Relaxed surfaces of VP2O7 (I212121)

Miller indices refer to the conventional cell with roughly a = 11.0 Å, b = 11.0 Å, c = 4.3 Å. A slab's termination, or an adsorbate's site, needn't be the most stable one. Unless it was free, the lattice is the bulk crystal's, which may come from another functional.

A (110) slab (28 O, 8 P and 4 V atoms), relaxed in r2SCAN+U with the first 16 atoms held:
40
Lattice="2.1254 7.7811 0 -8.5016 0 0 0 0 22.4626" pbc="T T F"
O -5.313 1.485 8.51
O -1.063 1.485 8.51
O -4.905 3.958 8.479
O -0.655 3.958 8.479
P -4.251 2.655 8.724
P 0 2.655 8.724
O -4.678 6.287 9.905
O -0.427 6.287 9.905
O -3.596 2.407 10.027
O 0.655 2.407 10.027
P -5.313 6.545 11.225
P -1.063 6.545 11.225
O -8.074 0.083 11.486
O -3.823 0.083 11.486
O -6.376 5.383 11.457
O -2.125 5.383 11.457
O -5.687 1.573 5.973
O -1.437 1.569 5.973
P -6.317 1.278 7.243
P -2.067 1.277 7.243
O -4.787 7.676 7.494
O -0.539 7.676 7.496
O -7.436 2.399 7.588
O -3.185 2.399 7.589
O -6.771 5.843 7.998
O -2.523 5.843 8
V -5.191 5.922 8.115
V -0.943 5.922 8.116
V -7.598 2.013 11.849
V -3.337 2.012 11.847
O -6.032 1.898 12.073
O -1.77 1.896 12.064
O -4.239 6.301 12.35
O 0.013 6.305 12.349
O -3.791 3.8 12.389
O 0.452 3.805 12.387
P -3.15 5.156 12.703
P 1.1 5.157 12.702
O -6.789 5.408 13.989
O -2.537 5.409 13.99

A (110) slab (28 O, 8 P and 4 V atoms), relaxed in r2SCAN+U with the first 12 atoms held:
40
Lattice="2.1254 7.7811 0 -8.5016 0 0 0 0 22.4626" pbc="T T F"
O -6.789 5.408 5.974
O -2.537 5.409 5.973
P -3.15 5.156 7.26
P 1.1 5.157 7.261
O -3.791 3.8 7.573
O 0.452 3.805 7.576
O -4.239 6.301 7.613
O 0.013 6.305 7.613
O -6.032 1.898 7.89
O -1.77 1.896 7.898
V -7.598 2.013 8.114
V -3.337 2.012 8.116
O -8.097 0.109 8.365
O -3.846 0.111 8.365
O -6.401 5.397 8.528
O -2.15 5.399 8.527
P -5.348 6.559 8.675
P -1.097 6.56 8.675
O -7.735 2.445 9.975
O -3.483 2.445 9.976
O -4.732 6.393 10.036
O -0.482 6.395 10.036
P -4.087 2.6 11.343
P 0.163 2.6 11.343
O -5.18 1.465 11.46
O -0.929 1.465 11.46
O -4.646 3.957 11.655
O -0.396 3.957 11.655
V -5.086 5.871 11.828
V -0.835 5.871 11.828
O -6.664 5.81 11.956
O -2.414 5.81 11.957
O -7.276 2.3 12.453
O -3.025 2.299 12.454
O -4.624 7.602 12.492
O -0.373 7.602 12.493
P -6.144 1.184 12.759
P -1.893 1.184 12.76
O -5.473 1.467 14.01
O -1.222 1.467 14.01

A (110) slab with OH added as an adsorbate (1 H, 29 O, 8 P and 4 V atoms, net moment 1 μB), relaxed in r2SCAN+U with the first 12 atoms held:
42
Lattice="2.1254 7.7811 0 -8.5016 0 0 0 0 22.4626" pbc="T T F"
O -5.687 1.573 5.973
O -1.437 1.569 5.973
P -6.317 1.278 7.243
P -2.067 1.277 7.243
O -4.787 7.676 7.494
O -0.539 7.676 7.496
O -7.436 2.399 7.588
O -3.185 2.399 7.589
O -6.771 5.843 7.998
O -2.523 5.843 8
V -5.191 5.922 8.115
V -0.943 5.922 8.116
O -4.82 4.013 8.375
O -0.551 4.02 8.415
O -5.333 1.521 8.539
O -1.092 1.533 8.534
P -4.261 2.667 8.689
P 0.007 2.661 8.7
O -0.629 6.448 9.916
O 0.632 2.434 10.044
O -4.955 6.333 9.95
O -3.665 2.513 10.072
P -5.731 6.559 11.225
P -1.31 6.738 11.222
O -6.78 5.395 11.349
O -2.511 5.727 11.324
O -0.032 0.093 11.389
O -3.975 0.352 11.392
V 0.116 2.056 11.876
V -3.5 2.158 11.971
O -0.187 3.999 12.086
O -1.899 1.999 12.176
O -3.91 3.953 12.241
O -4.687 6.344 12.398
O -0.311 6.457 12.387
P 0.658 5.146 12.584
P -3.433 5.368 12.61
O -7.197 1.889 12.88
O -4.202 1.721 13.486
H -4.562 0.879 13.803
O 1.317 5.194 13.87
O -2.779 5.642 13.873

A (110) slab with OH added as an adsorbate (1 H, 29 O, 8 P and 4 V atoms, net moment 1 μB), relaxed in r2SCAN+U with the first 12 atoms held:
42
Lattice="2.1254 7.7811 0 -8.5016 0 0 0 0 22.4626" pbc="T T F"
O -5.687 1.573 5.973
O -1.437 1.569 5.973
P -6.317 1.278 7.243
P -2.067 1.277 7.243
O -4.787 7.676 7.494
O -0.539 7.676 7.496
O -7.436 2.399 7.588
O -3.185 2.399 7.589
O -6.771 5.843 7.998
O -2.523 5.843 8
V -5.191 5.922 8.115
V -0.943 5.922 8.116
O -4.821 4.014 8.37
O -0.55 4.019 8.431
O -5.331 1.522 8.537
O -1.092 1.531 8.535
P -4.261 2.669 8.689
P 0.01 2.658 8.704
O -4.955 6.333 9.947
O -0.633 6.459 9.913
O 0.637 2.419 10.048
O -3.673 2.525 10.075
P -5.743 6.562 11.214
P -1.31 6.747 11.221
O -6.782 5.39 11.34
O -2.519 5.746 11.322
O -0.057 0.091 11.357
O -3.968 0.361 11.401
V 0.035 2.053 11.865
V -3.52 2.174 11.977
O -0.214 4.006 12.028
O -1.913 1.994 12.215
O -3.911 3.974 12.245
O -4.701 6.363 12.392
O -0.31 6.453 12.384
P 0.644 5.129 12.56
P -3.442 5.394 12.608
O -7.356 1.872 12.949
O -4.281 1.75 13.469
H -4.556 0.88 13.794
O 1.294 5.141 13.852
O -2.79 5.677 13.87

A (110) slab with O added as an adsorbate (29 O, 8 P and 4 V atoms), relaxed in r2SCAN+U with the first 12 atoms held:
41
Lattice="2.1254 7.7811 0 -8.5016 0 0 0 0 22.4626" pbc="T T F"
O -5.687 1.573 5.973
O -1.437 1.569 5.973
P -6.317 1.278 7.243
P -2.067 1.277 7.243
O -4.787 7.676 7.494
O -0.539 7.676 7.496
O -7.436 2.399 7.588
O -3.185 2.399 7.589
O -6.771 5.843 7.998
O -2.523 5.843 8
V -5.191 5.922 8.115
V -0.943 5.922 8.116
O -4.849 4.011 8.301
O -0.588 4.007 8.337
O -5.336 1.527 8.537
O -1.094 1.52 8.532
P -4.273 2.686 8.654
P -0.019 2.67 8.673
O -0.53 6.324 9.932
O 0.568 2.505 10.044
O -3.676 2.59 10.032
O -4.897 6.303 9.966
P -1.195 6.632 11.25
P -5.565 6.522 11.302
O -3.854 0.245 11.393
O -2.35 5.578 11.393
O -8.332 0.071 11.533
O -6.623 5.364 11.469
V -3.4 2.109 11.823
V 0.323 2.056 11.888
O -1.769 1.987 12.046
O -6.472 1.96 12.339
O -3.85 3.885 12.383
O 0.079 3.923 12.402
O -4.482 6.316 12.427
O -0.179 6.401 12.416
P 0.848 5.182 12.738
P -3.289 5.265 12.696
O -5.335 1.744 12.903
O -2.619 5.547 13.947
O -6.987 5.389 14.007

A (110) slab with O added as an adsorbate (29 O, 8 P and 4 V atoms, net moment 2 μB), relaxed in r2SCAN+U with the first 12 atoms held:
41
Lattice="2.1254 7.7811 0 -8.5016 0 0 0 0 22.4626" pbc="T T F"
O -5.687 1.573 5.973
O -1.437 1.569 5.973
P -6.317 1.278 7.243
P -2.067 1.277 7.243
O -4.787 7.676 7.494
O -0.539 7.676 7.496
O -7.436 2.399 7.588
O -3.185 2.399 7.589
O -6.771 5.843 7.998
O -2.523 5.843 8
V -5.191 5.922 8.115
V -0.943 5.922 8.116
O -4.827 4.026 8.312
O -5.339 1.539 8.531
O -1.086 1.513 8.537
O -0.549 4.007 8.466
P 0.003 2.641 8.693
P -4.259 2.69 8.695
O -4.969 6.41 9.946
O -0.601 6.387 9.921
O 0.636 2.361 10.05
O -3.682 2.578 10.065
P -5.721 6.612 11.231
P -1.289 6.752 11.21
O -3.823 0.399 11.334
O -6.769 5.444 11.337
O -2.536 5.818 11.32
O -0.05 0.152 11.385
V -0.053 2.1 11.811
O -0.181 3.987 11.862
V -3.488 2.175 12.074
O -3.931 4.018 12.175
O -1.778 2.013 12.362
O -4.701 6.407 12.411
O -0.31 6.401 12.392
P 0.65 5.107 12.513
P -3.446 5.395 12.61
O -7.468 1.972 12.912
O -4.2 1.8 13.404
O 1.257 4.965 13.814
O -2.776 5.617 13.87

A (110) slab with O added as an adsorbate (29 O, 8 P and 4 V atoms, net moment 2 μB), relaxed in r2SCAN+U with the first 12 atoms held:
41
Lattice="2.1254 7.7811 0 -8.5016 0 0 0 0 22.4626" pbc="T T F"
O -5.687 1.573 5.973
O -1.437 1.569 5.973
P -6.317 1.278 7.243
P -2.067 1.277 7.243
O -4.787 7.676 7.494
O -0.539 7.676 7.496
O -7.436 2.399 7.588
O -3.185 2.399 7.589
O -6.771 5.843 7.998
O -2.523 5.843 8
V -5.191 5.922 8.115
V -0.943 5.922 8.116
O -4.838 4.024 8.279
O -5.339 1.54 8.533
O -1.088 1.513 8.537
O -0.551 4.005 8.469
P 0.003 2.641 8.695
P -4.266 2.697 8.683
O -4.953 6.406 9.947
O -0.561 6.363 9.915
O 0.633 2.36 10.053
O -3.705 2.619 10.064
P -5.701 6.613 11.233
P -1.241 6.764 11.197
O -3.74 0.424 11.276
O -2.511 5.867 11.32
O -0.04 0.148 11.383
O -6.737 5.434 11.355
V -0.046 2.096 11.819
O -0.165 3.991 11.871
V -3.47 2.197 12.043
O -3.859 4.046 12.195
O -1.765 2.011 12.376
O -4.676 6.427 12.412
O -0.276 6.411 12.388
P 0.672 5.106 12.522
P -3.405 5.436 12.616
O -7.466 1.96 12.925
O -4.249 1.799 13.329
O 1.265 4.964 13.83
O -2.738 5.678 13.874

A (110) slab (28 O, 8 P and 4 V atoms), relaxed in r2SCAN+U with the first 12 atoms held:
40
Lattice="2.1254 7.7811 0 -8.5016 0 0 0 0 22.4626" pbc="T T F"
O -5.687 1.573 5.973
O -1.437 1.569 5.973
P -6.317 1.278 7.243
P -2.067 1.277 7.243
O -4.787 7.676 7.494
O -0.539 7.676 7.496
O -7.436 2.399 7.588
O -3.185 2.399 7.589
O -6.771 5.843 7.998
O -2.523 5.843 8
V -5.191 5.922 8.115
V -0.943 5.922 8.116
O -4.844 4.011 8.313
O -5.333 1.525 8.535
O -1.094 1.528 8.533
O -0.524 4.019 8.495
P 0.016 2.641 8.713
P -4.265 2.682 8.664
O -7.851 2.33 10.047
O -3.632 2.561 10.017
O -4.907 6.286 9.957
O -0.798 6.507 9.958
P -5.711 6.521 11.213
O 0.01 0.08 11.314
O -6.808 5.393 11.263
P -1.407 6.687 11.326
O -2.573 5.644 11.456
O -4.029 0.293 11.658
V -0.042 2 11.835
V -3.403 2.136 11.857
O -0.184 3.919 11.861
O -1.706 1.861 12.381
O -4 3.865 12.435
O -4.762 6.284 12.441
O -0.323 6.327 12.407
P 0.652 5.035 12.478
P -3.522 5.282 12.752
O -7.505 1.861 12.989
O 1.316 4.92 13.756
O -2.886 5.614 14.006

A (110) slab with O2H added as an adsorbate (1 H, 30 O, 8 P and 4 V atoms, net moment 1 μB), relaxed in r2SCAN+U with the first 12 atoms held:
43
Lattice="2.1254 7.7811 0 -8.5016 0 0 0 0 22.4626" pbc="T T F"
O -5.687 1.573 5.973
O -1.437 1.569 5.973
P -6.317 1.278 7.243
P -2.067 1.277 7.243
O -4.787 7.676 7.494
O -0.539 7.676 7.496
O -7.436 2.399 7.588
O -3.185 2.399 7.589
O -6.771 5.843 7.998
O -2.523 5.843 8
V -5.191 5.922 8.115
V -0.943 5.922 8.116
O -4.824 4.015 8.365
O -0.556 4.017 8.415
O -5.332 1.524 8.54
O -1.092 1.528 8.533
P -4.259 2.673 8.691
P 0.005 2.659 8.696
O -0.635 6.423 9.925
O 0.631 2.428 10.039
O -4.944 6.321 9.952
O -3.669 2.539 10.077
P -5.734 6.541 11.218
P -1.29 6.726 11.242
O -6.764 5.36 11.342
O -0.051 0.068 11.377
O -3.928 0.348 11.415
O -2.504 5.728 11.369
V 0.149 2.022 11.868
V -3.466 2.164 11.982
O -0.173 3.96 12.1
O -1.885 1.954 12.227
O -3.899 3.96 12.309
O -4.697 6.351 12.401
O -0.282 6.415 12.391
P 0.68 5.108 12.582
P -3.443 5.39 12.643
O -7.119 1.853 12.817
O -4.187 1.667 13.526
O 1.351 5.154 13.864
O -2.817 5.714 13.914
O -3.67 0.578 14.205
H -2.319 7.764 14.317

A (110) slab with O2H added as an adsorbate (1 H, 30 O, 8 P and 4 V atoms, net moment 1 μB), relaxed in r2SCAN+U with the first 12 atoms held:
43
Lattice="2.1254 7.7811 0 -8.5016 0 0 0 0 22.4626" pbc="T T F"
O -5.687 1.573 5.973
O -1.437 1.569 5.973
P -6.317 1.278 7.243
P -2.067 1.277 7.243
O -4.787 7.676 7.494
O -0.539 7.676 7.496
O -7.436 2.399 7.588
O -3.185 2.399 7.589
O -6.771 5.843 7.998
O -2.523 5.843 8
V -5.191 5.922 8.115
V -0.943 5.922 8.116
O -4.828 4.017 8.333
O -0.556 4.016 8.421
O -5.331 1.528 8.54
O -1.092 1.528 8.535
P -4.263 2.682 8.687
P 0.007 2.658 8.698
O -0.636 6.409 9.925
O 0.638 2.424 10.04
O -4.953 6.316 9.953
O -3.682 2.579 10.08
P -5.755 6.546 11.209
P -1.298 6.739 11.23
O -6.784 5.365 11.336
O -0.075 0.073 11.353
O -3.919 0.367 11.376
O -2.527 5.758 11.363
V 0.102 2.028 11.861
V -3.482 2.181 11.987
O -0.205 3.971 12.065
O -1.903 1.962 12.247
O -3.891 3.981 12.343
O -4.726 6.362 12.4
O -0.301 6.423 12.39
P 0.654 5.107 12.568
P -3.456 5.424 12.643
O -7.208 1.854 12.858
O -4.23 1.649 13.501
O 1.319 5.131 13.853
O -2.828 5.783 13.906
O -3.712 0.576 14.198
H -2.337 7.721 14.258

A (110) slab with OH added as an adsorbate (1 H, 29 O, 8 P and 4 V atoms, net moment 1 μB), relaxed in r2SCAN+U with the first 12 atoms held:
42
Lattice="2.1254 7.7811 0 -8.5016 0 0 0 0 22.4626" pbc="T T F"
O -5.687 1.573 5.973
O -1.437 1.569 5.973
P -6.317 1.278 7.243
P -2.067 1.277 7.243
O -4.787 7.676 7.494
O -0.539 7.676 7.496
O -7.436 2.399 7.588
O -3.185 2.399 7.589
O -6.771 5.843 7.998
O -2.523 5.843 8
V -5.191 5.922 8.115
V -0.943 5.922 8.116
O -4.865 4.009 8.253
O -0.554 4.018 8.415
O -5.336 1.52 8.53
O -1.096 1.525 8.531
P -4.285 2.691 8.639
P -0.002 2.656 8.705
O -4.748 6.285 9.945
O -3.72 2.617 10.021
O -0.63 6.429 9.954
O 0.592 2.432 10.058
P -5.43 6.577 11.255
P -1.236 6.617 11.317
O -8.101 0.181 11.417
O -6.576 5.506 11.369
O -2.328 5.494 11.476
O -3.94 0.196 11.619
V -3.381 2.092 11.795
O -1.81 1.988 11.871
V -7.745 2.041 11.99
O -6.175 2.054 12.096
O 0.277 3.878 12.178
O -4.448 6.3 12.446
O -0.152 6.332 12.422
O -3.88 3.829 12.468
P 0.95 5.17 12.628
P -3.295 5.204 12.763
O 0.264 1.639 13.626
O -6.89 5.278 13.911
O -2.656 5.503 14.028
H -7.575 1.492 14.313

A (110) slab (28 O, 8 P and 4 V atoms), relaxed in r2SCAN+U with the first 12 atoms held:
40
Lattice="2.1254 7.7811 0 -8.5016 0 0 0 0 22.4626" pbc="T T F"
O -5.687 1.573 5.973
O -1.437 1.569 5.973
P -6.317 1.278 7.243
P -2.067 1.277 7.243
O -4.787 7.676 7.494
O -0.539 7.676 7.496
O -7.436 2.399 7.588
O -3.185 2.399 7.589
O -6.771 5.843 7.998
O -2.523 5.843 8
V -5.191 5.922 8.115
V -0.943 5.922 8.116
O -4.832 4.005 8.379
O -0.546 4.022 8.436
O -5.331 1.516 8.536
O -1.093 1.532 8.533
P -4.259 2.663 8.673
P 0.01 2.657 8.703
O 0.65 2.412 10.033
O -3.611 2.489 10.023
O -4.939 6.275 9.967
O -0.774 6.496 9.954
P -5.718 6.493 11.245
O -6.812 5.366 11.321
P -1.397 6.685 11.312
O -8.475 0.049 11.424
O -2.548 5.614 11.433
O -4.071 0.284 11.62
V -3.395 2.108 11.846
V 0.243 2.001 11.876
O -0.164 3.918 12.11
O -1.836 1.871 12.176
O -3.984 3.808 12.367
O -4.723 6.224 12.442
O -0.333 6.376 12.414
P 0.662 5.091 12.583
O -6.952 1.887 12.735
P -3.491 5.235 12.713
O 1.352 5.149 13.853
O -2.855 5.48 13.986

A (110) slab with O2H added as an adsorbate (1 H, 30 O, 8 P and 4 V atoms, net moment 1 μB), relaxed in r2SCAN+U with the first 12 atoms held:
43
Lattice="2.1254 7.7811 0 -8.5016 0 0 0 0 22.4626" pbc="T T F"
O -5.687 1.573 5.973
O -1.437 1.569 5.973
P -6.317 1.278 7.243
P -2.067 1.277 7.243
O -4.787 7.676 7.494
O -0.539 7.676 7.496
O -7.436 2.399 7.588
O -3.185 2.399 7.589
O -6.771 5.843 7.998
O -2.523 5.843 8
V -5.191 5.922 8.115
V -0.943 5.922 8.116
O -4.872 4.005 8.242
O -0.563 4.021 8.374
O -5.337 1.519 8.531
O -1.092 1.53 8.536
P -4.288 2.692 8.635
P -0.006 2.67 8.702
O -4.742 6.224 9.939
O -0.616 6.414 9.949
O -3.717 2.622 10.016
O 0.564 2.513 10.081
P -5.426 6.575 11.233
O -8.099 0.176 11.342
P -1.243 6.621 11.298
O -6.576 5.497 11.393
O -2.317 5.484 11.465
O -3.954 0.201 11.576
V -3.403 2.099 11.793
O -1.828 2.025 11.893
V -7.775 2.07 12.004
O -6.211 1.983 12.145
O -3.908 3.838 12.445
O 0.35 3.904 12.409
O -4.434 6.308 12.418
O -0.164 6.369 12.413
P -3.3 5.204 12.744
P 0.976 5.266 12.685
O 0.164 1.401 13.559
O -6.855 5.584 13.937
O -2.66 5.484 14.012
O -7.557 0.532 14.307
H -6.039 7.552 14.437
